Relaxed structures from a DFT study of gaseous YH; name: yttrium monohydride

They can include metastable forms and fragments. An ion may have rearranged or come apart. Learned potentials proposed many of the starting structures.

The neutral form of YH (1 H and 1 Y atoms, singlet), relaxed in ωB97X-D3(BJ):
2
pbc="F F F"
Y 0.616 0.734 0.103
H -0.616 -0.734 -0.103

The cation of YH (1 H and 1 Y atoms, charge +1, doublet), relaxed in ωB97X-D3(BJ):
2
pbc="F F F"
Y 0.597 0.713 0.08
H -0.597 -0.713 -0.08

The anion of YH (1 H and 1 Y atoms, charge -1, doublet), relaxed in ωB97X-D3(BJ):
2
pbc="F F F"
Y 0.674 0.766 0.116
H -0.674 -0.766 -0.116
